Relaxed surfaces of HfTiN2 (R-3m)

Miller indices refer to the conventional cell with roughly a = 3.1 Å, c = 15.2 Å. A slab's termination, or an adsorbate's site, needn't be the most stable one. Unless it was free, the lattice is the bulk crystal's, which may come from another functional.

A (20-25) slab (18 Hf, 36 N and 18 Ti atoms), relaxed in r2SCAN:
72
Lattice="6.2388 0 0 -1.5597 11.0316 0 0 0 26.098" pbc="T T F"
Ti 0.005 7.28 7.759
N 1.451 8.522 7.856
N 4.792 8.523 7.851
Hf 3.124 9.857 8.191
Hf 0.004 10.104 8.242
N -0.032 0.499 8.408
N 3.157 0.498 8.4
Ti 4.679 1.905 8.912
Ti 1.561 1.977 8.936
N 3.118 3.426 8.967
N 0.007 3.381 9.051
Hf 1.566 4.898 9.287
Hf 4.675 4.882 9.307
N 0.003 6.545 9.6
N 3.123 6.465 9.667
Ti 4.62 7.969 9.942
Ti 1.632 7.963 9.969
N 0.001 9.515 10.281
N 3.123 9.485 10.258
Hf 3.132 0.022 10.62
Hf 6.231 0.021 10.626
N 1.559 1.566 10.91
N 4.685 1.572 10.912
Ti -0.007 3.037 11.209
Ti 3.124 3.027 11.193
N 1.55 4.536 11.455
N 4.69 4.532 11.454
Hf -0.003 6.111 11.742
Hf 3.123 6.04 11.827
N 1.571 7.619 12.096
N 4.673 7.609 12.129
Ti 3.142 9.059 12.336
Ti -0.008 9.129 12.444
N 1.559 10.551 12.772
N 4.681 10.555 12.77
Hf 4.676 1.077 13.041
Hf 1.563 1.128 13.057
N -0.002 2.682 13.328
N 3.12 2.686 13.326
Ti 4.687 4.108 13.654
Ti 1.537 4.177 13.762
N 0.006 5.628 13.969
N 3.108 5.618 14.002
Hf 1.556 7.197 14.271
Hf 4.682 7.125 14.356
N -0.011 8.705 14.644
N 3.129 8.701 14.643
Ti 1.555 10.209 14.905
Ti 4.686 10.2 14.889
N 1.554 0.633 15.186
N 4.68 0.639 15.188
Hf 0.007 2.184 15.472
Hf 3.106 2.183 15.478
N 4.679 3.722 15.817
N 1.556 3.752 15.84
Ti 3.047 5.274 16.129
Ti 0.059 5.268 16.156
N 1.556 6.771 16.431
N 4.676 6.692 16.498
Hf 3.113 8.339 16.811
Hf 0.004 8.355 16.791
N 4.672 9.856 17.047
N 1.561 9.811 17.131
Ti 4.678 0.228 17.162
Ti 1.56 0.3 17.186
N 0.032 1.706 17.69
N 3.082 1.707 17.698
Hf 4.675 3.133 17.856
Hf 1.555 3.38 17.907
N -0.113 4.713 18.247
N 3.228 4.715 18.242
Ti 4.674 5.957 18.339

A (20-25) slab (18 Hf, 36 N and 18 Ti atoms), relaxed in r2SCAN:
72
Lattice="3.1194 0 0 0 22.0633 0 0 0 26.098" pbc="T T F"
Hf 0 0.149 7.611
N 1.56 1.619 7.799
N 0 13.045 7.906
Ti 1.56 14.138 8.243
Ti 0 3.058 8.329
N 1.56 4.541 8.401
N 0 15.738 8.438
Hf 0 6.027 8.792
Hf 1.56 17.169 8.827
N 1.56 7.59 8.973
N 0 18.712 9.061
Ti 0 9.037 9.485
Ti 1.56 20.134 9.458
N 1.56 10.518 9.59
Hf 0 12.02 9.695
N 0 21.628 9.677
Hf 1.56 1.098 10.021
N 1.56 13.674 10.198
N 0 2.669 10.32
Ti 1.56 4.126 10.606
Ti 0 15.239 10.603
N 0 5.612 10.876
N 1.56 16.686 10.9
Hf 1.56 7.167 11.198
Hf 0 18.237 11.28
N 0 8.714 11.485
N 1.56 19.79 11.565
Ti 1.56 10.182 11.756
Ti 0 21.25 11.799
N 0 11.671 12.021
N 1.56 0.639 12.192
Hf 1.56 13.192 12.322
Hf 0 2.208 12.466
N 1.56 3.777 12.734
N 0 14.766 12.668
Ti 0 5.239 13.049
Ti 1.56 16.27 13.049
N 1.56 6.701 13.364
N 0 17.775 13.43
Hf 0 8.27 13.632
Hf 1.56 19.349 13.776
N 1.56 9.838 13.906
N 0 20.87 14.077
Ti 1.56 0.296 14.342
Ti 0 11.291 14.299
N 1.56 12.75 14.533
N 0 1.764 14.613
Hf 0 14.303 14.818
Hf 1.56 3.31 14.901
N 0 4.865 15.222
N 1.56 15.854 15.198
Ti 1.56 6.352 15.492
Ti 0 17.302 15.495
N 0 7.809 15.778
N 1.56 18.867 15.9
Hf 1.56 9.38 16.077
N 0 10.912 16.421
Hf 0 20.521 16.403
N 1.56 22.023 16.508
Ti 0 1.441 16.613
Ti 1.56 12.406 16.64
N 0 13.829 17.037
N 1.56 2.888 17.125
Hf 0 4.451 17.306
Hf 1.56 15.372 17.271
N 1.56 5.937 17.697
N 0 16.803 17.66
Ti 0 7.419 17.769
Ti 1.56 18.403 17.855
N 0 19.495 18.192
N 1.56 8.858 18.299
Hf 0 10.328 18.487

A (20-25) slab (9 Hf, 18 N and 9 Ti atoms), relaxed in r2SCAN with the first 14 atoms held:
36
Lattice="3.1194 0 0 -1.5597 11.0316 0 0 0 25.8057" pbc="T T F"
N 0 5.617 10.907
Hf 1.56 7.17 11.199
N 0 8.722 11.492
Ti 1.56 10.203 11.816
N 1.56 0.653 12.14
Hf 0 2.205 12.432
N 1.56 3.758 12.725
Ti 0 5.239 13.049
N 1.56 6.72 13.373
Hf 0 8.272 13.666
N 1.56 9.825 13.958
Ti 1.56 0.274 14.282
N 0 1.755 14.606
Hf 1.56 3.308 14.899
Hf 0 0.145 7.571
N 1.559 1.613 7.774
Ti 0 3.061 8.311
N 1.56 4.542 8.394
Hf 0 6.027 8.798
N 1.56 7.596 8.998
Ti 0 9.051 9.383
N 1.56 10.572 9.635
Hf 1.56 1.077 9.985
N 0 2.66 10.296
Ti 1.56 4.137 10.594
N 0 4.843 15.215
Ti 1.56 6.288 15.465
N 0 7.828 15.838
Hf 1.56 9.465 16.3
N 0 10.962 16.436
Ti 0 1.389 16.579
N 1.56 2.812 17.108
Hf 0 4.372 17.296
N 1.56 5.809 17.656
Ti 0 7.407 17.812
N 1.56 8.501 18.125
